Relaxed structures from a DFT study of the aqueous equilibrium [NbO(OH)(H2O)4]²⁺ ⇌ [NbO(OH)2(H2O)3]⁺ + H⁺

They can include metastable forms and fragments. Learned potentials proposed many of the starting structures.

A dissolved species (11 H, 1 Nb and 7 O atoms, charge +2, singlet), relaxed in B3LYP-D4 in a continuum of water:
19
pbc="F F F"
Nb 0.39 -0.507 -0.368
O 2.168 0.133 0.757
O -1.826 -0.88 0.04
O -0.323 1.623 0.185
O -0.874 -0.112 -2.127
O 0.591 -2.2 -0.457
O 0.133 -0.744 1.885
O 1.65 -0.018 -1.739
H 2.811 0.74 0.354
H 2.139 0.29 1.716
H -2.267 -0.223 0.606
H -2.004 -1.748 0.443
H -1.236 1.904 0.004
H -0.08 2.016 1.04
H -1.836 -0.003 -2.034
H -0.554 0.475 -2.832
H -0.238 -1.603 2.151
H -0.416 -0.067 2.318
H 1.773 0.925 -1.944

A dissolved species (9 H, 1 Nb and 6 O atoms, charge +2, singlet), relaxed in B3LYP-D4 in a continuum of water:
16
pbc="F F F"
Nb 0.444 0.49 0.283
O 1.474 -0.068 1.725
O -0.341 2.019 0.976
O 0.785 -1.271 -0.97
O -0.987 -0.934 1.141
O 1.752 1.235 -0.805
O -1.215 0.635 -1.136
H 1.322 -0.538 2.563
H -1.035 2.659 0.74
H 1.123 -1.175 -1.878
H 0.176 -2.031 -0.961
H -1.768 -1.239 0.644
H -0.675 -1.682 1.68
H 2.444 0.893 -1.398
H -1.473 -0.111 -1.706
H -2.027 1.117 -0.898

A dissolved species (9 H, 1 Nb and 6 O atoms, charge +2, singlet), relaxed in B3LYP-D4 in a continuum of water:
16
pbc="F F F"
Nb 0.631 -0.436 -0.075
O 2.132 0.664 -0.371
O 0.048 -0.749 -2.09
O 0.724 0.178 1.989
O 1.319 -1.994 0.044
O -1.327 -1.136 0.553
O -0.687 1.427 -0.474
H 2.107 1.637 -0.398
H 0.052 -1.615 -2.534
H -0.453 -0.111 -2.63
H 1.019 1.079 2.211
H 0.021 -0.068 2.616
H -2.054 -0.566 0.857
H -1.462 -2.026 0.923
H -1.658 1.426 -0.496
H -0.414 2.291 -0.125

A dissolved species (9 H, 1 Nb and 6 O atoms, charge +2, singlet), relaxed in B3LYP-D4 in a continuum of water:
16
pbc="F F F"
Nb 0.249 0.507 -0.588
O -0.019 2.312 -0.116
O -1.71 0.123 -1.305
O 2.107 0.265 0.411
O 0.93 0.672 -2.145
O 0.299 -1.705 -0.486
O -0.672 0.062 1.488
H -0.396 2.63 0.723
H -1.886 -0.211 -2.203
H -2.432 -0.165 -0.717
H 2.156 0.02 1.354
H 2.905 -0.066 -0.038
H -0.529 -2.21 -0.575
H 0.828 -2.145 0.203
H -0.987 0.725 2.123
H -0.843 -0.814 1.87

A dissolved species with 12 outer waters (33 H, 1 Nb and 18 O atoms, charge +2, singlet), relaxed in B3LYP-D4 in a continuum of water:
52
pbc="F F F"
Nb 0.179 1.576 -0.768
O 0.066 3.34 -0.089
O -1.64 1.456 -1.75
O 1.853 0.993 0.367
O 1.103 1.851 -2.206
O 0.009 -0.612 -0.909
O -1.064 1.116 1.105
H -0.281 3.565 0.813
H -1.654 1.126 -2.722
H -2.468 1.089 -1.281
H 1.743 0.572 1.26
H 2.588 0.495 -0.142
H -0.888 -1.05 -0.98
H 0.533 -1.182 -0.273
H -1.151 1.872 1.733
H -1.115 0.289 1.647
O 1.929 -1.478 -2.846
H 1.142 -1.298 -2.29
H 1.962 -2.442 -2.946
O -3.713 0.359 -0.656
H -3.325 -0.548 -0.605
H -3.835 0.639 0.264
O 1.047 0.507 -4.64
H 1.187 1.136 -3.9
H 1.381 -0.331 -4.254
O -1.1 -0.985 2.801
H -1.239 -1.868 2.38
H -1.734 -0.919 3.531
O -1.166 -3.247 1.285
H -1.282 -4.16 1.589
H -0.209 -3.136 1.079
O 1.324 -2.236 0.727
H 1.599 -1.664 1.471
H 2.139 -2.601 0.349
O -0.785 3.423 2.476
H -1.366 3.996 2.998
H -0.009 3.182 3.048
O 1.489 -0.186 2.771
H 0.575 -0.517 2.96
H 2.086 -0.601 3.412
O 1.42 2.498 3.72
H 1.451 1.56 3.427
H 1.436 2.462 4.688
O 3.625 -0.23 -1.05
H 4.148 -0.878 -0.553
H 3.112 -0.755 -1.713
O -1.631 0.621 -4.18
H -0.673 0.5 -4.424
H -2.025 -0.264 -4.233
O -2.281 -1.955 -0.83
H -2.006 -2.547 -0.085
H -2.492 -2.537 -1.576

A dissolved species with 12 outer waters (33 H, 1 Nb and 18 O atoms, charge +2, singlet), relaxed in B3LYP-D4 in a continuum of water:
52
pbc="F F F"
Nb 0.872 1.402 -0.811
O 1.43 3.154 -0.327
O -0.934 1.826 -1.692
O 2.393 0.591 0.413
O 1.728 1.148 -2.293
O 0.034 -0.559 -0.571
O -0.344 1.587 1.233
H 1.377 3.507 0.591
H -1.023 1.813 -2.713
H -1.88 1.669 -1.294
H 2.418 0.748 1.408
H 2.857 -0.273 0.217
H -0.942 -0.679 -0.37
H 0.492 -1.25 0.006
H 0.074 2.298 1.779
H -0.29 0.771 1.795
O 0.126 -0.566 2.83
H 0.433 -1.32 2.271
H -0.473 -0.937 3.495
O 1.184 0.656 -4.96
H 1.131 -0.298 -5.127
H 1.513 0.736 -4.037
O -1.169 1.818 -4.25
H -1.932 1.283 -4.52
H -0.372 1.349 -4.613
O 1.065 -2.366 1.001
H 2.011 -2.397 0.75
H 0.652 -3.238 0.77
O 2.338 1.003 3.007
H 3.082 0.677 3.537
H 1.576 0.402 3.19
O 1.228 3.456 2.416
H 1.001 4.095 3.108
H 1.766 2.749 2.838
O 3.596 -1.748 0.023
H 3.774 -1.993 -0.9
H 4.448 -1.833 0.481
O -3.269 1.37 -0.814
H -3.165 0.427 -0.549
H -3.325 1.858 0.044
O -0.284 -4.629 0.389
H -1.076 -4.349 -0.124
H 0.174 -5.267 -0.18
O -2.477 -1.119 0.043
H -2.589 -2.039 -0.303
H -2.541 -1.19 1.009
O -2.544 -3.668 -0.954
H -3.351 -4.185 -0.792
H -2.443 -3.663 -1.92
O -2.94 2.653 1.573
H -2.036 2.271 1.556
H -3.372 2.25 2.342

A dissolved species with 12 outer waters (33 H, 1 Nb and 18 O atoms, charge +2, singlet), relaxed in B3LYP-D4 in a continuum of water:
52
pbc="F F F"
Nb -0.385 1.629 -0.568
O -0.789 3.248 0.347
O -2.261 1.185 -1.363
O 1.461 1.333 0.33
O 0.245 2.241 -2.052
O -0.088 -0.519 -0.984
O -1.292 0.69 1.336
H -0.989 3.266 1.315
H -2.306 1.013 -2.366
H -2.898 0.544 -0.897
H 1.561 0.789 1.19
H 2.284 1.197 -0.26
H -0.843 -1.176 -0.925
H 0.707 -0.977 -0.593
H -1.364 1.324 2.088
H -1.064 -0.191 1.727
O -3.84 -0.558 -0.261
H -3.962 -0.383 0.685
H -3.235 -1.335 -0.306
O -0.069 -3.61 0.858
H 0.13 -4.533 1.077
H 0.771 -3.202 0.547
O -0.536 -1.57 2.595
H -0.435 -2.407 2.079
H -1.017 -1.798 3.404
O -1.146 2.783 3.036
H -0.304 2.653 3.534
H -1.791 3.138 3.665
O 3.511 1.035 -1.194
H 3.235 0.869 -2.135
H 4.034 0.26 -0.937
O 1.946 -1.897 0.09
H 2.708 -2.071 -0.484
H 2.302 -1.425 0.863
O -1.909 -2.434 -0.755
H -2.06 -2.928 -1.576
H -1.354 -3.019 -0.182
O 1.749 -0.002 2.517
H 0.966 -0.587 2.646
H 1.652 0.71 3.19
O 2.734 0.698 -3.766
H 1.866 0.234 -3.838
H 3.351 0.168 -4.294
O 0.242 -0.534 -3.775
H 0.27 -1.444 -4.108
H 0.167 -0.617 -2.797
O 1.286 2.183 4.198
H 1.271 2.015 5.154
H 1.954 2.879 4.079
O -2.206 0.745 -3.913
H -1.36 0.242 -4
H -2.9 0.141 -4.219

A dissolved species with 12 outer waters (33 H, 1 Nb and 18 O atoms, charge +2, singlet), relaxed in B3LYP-D4 in a continuum of water:
52
pbc="F F F"
Nb 0.6 1.389 -1.622
O -0.02 3.185 -1.464
O -1.239 0.672 -2.3
O 2.424 1.548 -0.596
O 1.393 1.43 -3.157
O 0.819 -0.713 -1.183
O -0.213 1.272 0.515
H -0.585 3.493 -0.716
H -1.241 -0.078 -2.987
H -1.979 0.455 -1.625
H 2.557 1.223 0.349
H 3.276 1.37 -1.109
H 0.022 -1.204 -0.806
H 1.622 -1.07 -0.71
H -0.638 2.083 0.874
H -0.013 0.652 1.266
O -1.848 -3.502 -2.404
H -2.771 -3.793 -2.482
H -1.32 -4.291 -2.605
O -1.19 -2.048 -0.144
H -1.436 -2.694 -0.844
H -0.677 -2.535 0.539
O 0.686 -2.901 1.674
H 0.849 -3.69 2.211
H 1.526 -2.706 1.198
O -0.906 0.106 4.931
H -1.768 0.534 4.802
H -0.434 0.691 5.545
O 4.631 1.034 -1.893
H 5.092 1.838 -2.184
H 4.434 0.552 -2.713
O -3.057 -0.051 -0.639
H -3.301 0.643 0.013
H -2.522 -0.726 -0.17
O 2.789 -1.77 0.266
H 3.594 -2.133 -0.132
H 3.07 -1.02 0.84
O 2.853 0.514 1.772
H 2.007 0.287 2.242
H 3.443 0.931 2.418
O -3.856 2.112 0.957
H -4.666 2.474 0.562
H -4.1 1.903 1.874
O 0.43 -0.304 2.571
H -0.049 -0.162 3.422
H 0.438 -1.272 2.392
O -1.553 3.601 0.799
H -1.49 4.294 1.472
H -2.452 3.201 0.883
O -1.308 -1.288 -3.995
H -0.452 -1.424 -4.431
H -1.47 -2.111 -3.475

A dissolved species with 12 outer waters (35 H, 1 Nb and 19 O atoms, charge +2, singlet), relaxed in B3LYP-D4 in a continuum of water:
55
pbc="F F F"
Nb 0.872 -1.222 -0.526
O 2.651 -0.297 0.321
O -1.115 -1.949 0.169
O -0.043 0.811 0.094
O -0.608 -0.937 -2.084
O 1.301 -2.884 -0.61
O 0.877 -1.459 1.779
O 1.922 -0.71 -2.086
H 3.115 0.395 -0.244
H 2.69 0.026 1.26
H -1.806 -1.33 0.449
H -1.213 -2.821 0.675
H -1.019 0.944 -0.07
H 0.156 1.267 0.949
H -1.581 -1.054 -1.917
H -0.5 -0.151 -2.709
H -0.029 -1.448 2.127
H 1.397 -0.814 2.343
H 1.867 0.212 -2.382
O -0.404 1.188 -3.624
H -1.272 1.632 -3.476
H 0.229 1.731 -3.105
O 1.264 -4.194 2.423
H 1.345 -4.292 3.384
H 1.316 -3.228 2.261
O -3.281 -1.062 -1.783
H -3.728 -1.881 -1.524
H -3.734 -0.725 -2.6
O 4.024 0.294 5.003
H 4.395 1.153 5.261
H 3.605 -0.042 5.811
O 0.427 2.257 2.372
H 0.644 3.18 2.163
H -0.331 2.305 2.976
O -2.85 2.297 -2.929
H -3.039 3.245 -2.995
H -2.828 2.083 -1.966
O 1.247 2.484 -1.764
H 0.765 1.996 -1.058
H 1.024 3.419 -1.64
O -2.644 1.178 -0.405
H -3.202 1.425 0.347
H -3.003 0.324 -0.752
O -1.271 -4.239 1.394
H -1.93 -4.265 2.105
H -0.393 -4.324 1.845
O -4.255 0.178 -3.978
H -5.212 0.333 -4.001
H -3.858 1.035 -3.695
O 2.359 0.397 2.86
H 1.773 1.185 2.89
H 2.943 0.391 3.659
O 3.769 1.625 -1.099
H 4.237 2.255 -0.529
H 2.936 2.083 -1.37

A dissolved species with 12 outer waters (35 H, 1 Nb and 19 O atoms, charge +2, singlet), relaxed in B3LYP-D4 in a continuum of water:
55
pbc="F F F"
Nb 1.448 -1.233 -0.147
O 3.106 -0.043 0.623
O -0.601 -1.969 0.523
O 0.377 0.807 0.161
O 0.055 -1.241 -1.801
O 1.921 -2.877 0.029
O 1.434 -1.166 2.11
O 2.572 -0.893 -1.703
H 3.571 0.592 -0.001
H 3.16 0.359 1.525
H -1.28 -1.286 0.645
H -0.591 -2.51 1.352
H -0.585 0.875 -0.099
H 0.445 1.155 1.088
H -0.931 -1.364 -1.693
H 0.186 -0.526 -2.504
H 0.948 -1.91 2.534
H 1.082 -0.319 2.498
H 2.539 -0.006 -2.098
O -0.179 -3.253 2.851
H -0.797 -3.203 3.598
H 0.15 -4.166 2.839
O -2.27 1.715 -3.276
H -2.497 2.629 -3.504
H -2.308 1.657 -2.292
O 4.213 1.734 -0.998
H 3.36 2.119 -1.317
H 4.653 2.447 -0.51
O 1.665 2.376 -1.744
H 1.195 1.934 -0.998
H 1.367 3.298 -1.736
O -2.178 1.006 -0.603
H -2.808 1.311 0.067
H -2.463 0.089 -0.862
O -0.913 2.234 4.738
H -1.415 1.529 5.177
H -1.591 2.853 4.421
O -3.519 -3.671 -0.378
H -2.845 -3.883 0.287
H -4.331 -3.532 0.135
O 0.308 0.716 -3.544
H -0.597 1.105 -3.558
H 0.836 1.365 -3.026
O -2.592 -1.42 -1.645
H -2.984 -2.223 -1.226
H -3.032 -1.272 -2.517
O 3.476 1.342 2.963
H 4.089 2.078 2.806
H 3.844 0.863 3.722
O 0.74 1.326 2.759
H 1.66 1.579 2.989
H 0.141 1.656 3.473
O -3.543 -0.6 -4.078
H -4.502 -0.488 -4.16
H -3.19 0.303 -3.896

A dissolved species with 12 outer waters (35 H, 1 Nb and 19 O atoms, charge +2, singlet), relaxed in B3LYP-D4 in a continuum of water:
55
pbc="F F F"
Nb 0.708 -1.364 -0.832
O 2.452 -0.329 0.104
O -1.304 -2.119 -0.231
O -0.134 0.697 -0.168
O -0.782 -1.032 -2.398
O 1.239 -2.979 -1.08
O 0.76 -1.792 1.324
O 1.733 -0.667 -2.347
H 2.865 0.417 -0.437
H 2.231 0.068 0.977
H -1.876 -1.523 0.329
H -1.239 -2.984 0.265
H -1.086 0.997 -0.22
H 0.242 1.03 0.685
H -1.697 -1.193 -2.117
H -0.762 -0.17 -2.945
H 1.53 -2.253 1.767
H 0.213 -1.321 2.005
H 1.622 0.27 -2.576
O -2.841 -0.548 1.301
H -2.94 0.271 0.75
H -3.736 -0.867 1.492
O -0.795 1.185 -3.728
H -0.173 1.757 -3.223
H -1.691 1.535 -3.519
O 3.49 1.686 -1.24
H 3.927 2.316 -0.646
H 2.667 2.137 -1.544
O -0.768 -0.448 3.076
H -0.968 -0.869 3.925
H -1.611 -0.44 2.56
O 1.218 1.192 2.123
H 0.565 0.761 2.717
H 1.417 2.059 2.506
O -1.111 -4.456 1.042
H -0.417 -4.369 1.715
H -1.908 -4.698 1.54
O -3.352 1.968 -2.919
H -3.645 2.869 -3.132
H -4.054 1.39 -3.259
O -2.619 1.608 -0.266
H -2.615 2.502 0.158
H -2.941 1.734 -1.188
O 2.764 -3.13 2.405
H 3.029 -2.814 3.282
H 3.506 -2.878 1.8
O 4.484 -2.262 0.473
H 5.306 -1.83 0.749
H 3.863 -1.529 0.275
O 0.96 2.5 -1.988
H 0.71 3.417 -1.8
H 0.554 1.958 -1.271
O -2.557 4.065 0.939
H -2.763 4.015 1.886
H -1.671 4.461 0.905

A dissolved species with 12 outer waters (35 H, 1 Nb and 19 O atoms, charge +2, singlet), relaxed in B3LYP-D4 in a continuum of water:
55
pbc="F F F"
Nb 0.756 -1.083 -0.704
O 2.307 -0.213 0.533
O -1.396 -1.733 -0.59
O -0.222 0.931 -0.035
O -0.32 -0.507 -2.5
O 1.109 -2.769 -0.813
O 0.355 -1.536 1.49
O 2.149 -0.578 -1.968
H 2.856 0.531 0.135
H 2.296 -0.062 1.514
H -2.047 -0.999 -0.432
H -1.575 -2.439 0.079
H -1.2 0.954 -0.22
H -0.141 1.091 0.938
H -1.302 -0.471 -2.614
H 0.065 0.234 -3.064
H -0.318 -2.255 1.625
H 0.066 -0.755 2.03
H 2.266 0.362 -2.176
O 0.47 -5.182 0.391
H 0.781 -4.405 -0.128
H 0.193 -5.834 -0.27
O 0.666 5.427 -1.177
H 0.892 5.754 -0.292
H -0.277 5.632 -1.278
O 0.664 1.524 -3.86
H -0.017 2 -4.359
H 0.887 2.108 -3.089
O 3.614 1.826 -0.5
H 2.83 2.305 -0.874
H 3.974 2.41 0.185
O 2.536 0.251 3.21
H 2.619 -0.701 3.463
H 3.37 0.681 3.45
O -1.402 -3.542 1.399
H -0.834 -4.307 1.119
H -2.055 -3.867 2.035
O -2.817 0.538 -0.476
H -3.583 0.825 0.077
H -3.109 0.488 -1.41
O -0.038 0.861 2.673
H -0.664 1.137 3.358
H 0.859 0.851 3.079
O 2.399 -2.459 3.271
H 1.692 -2.303 2.61
H 1.961 -2.917 4.004
O -2.963 -0.172 -3.118
H -3.045 0.387 -3.908
H -3.486 -0.967 -3.312
O 1.282 2.769 -1.527
H 0.689 2.225 -0.962
H 1.028 3.711 -1.375
O -4.922 1.345 1.065
H -5.147 0.719 1.772
H -4.75 2.181 1.527
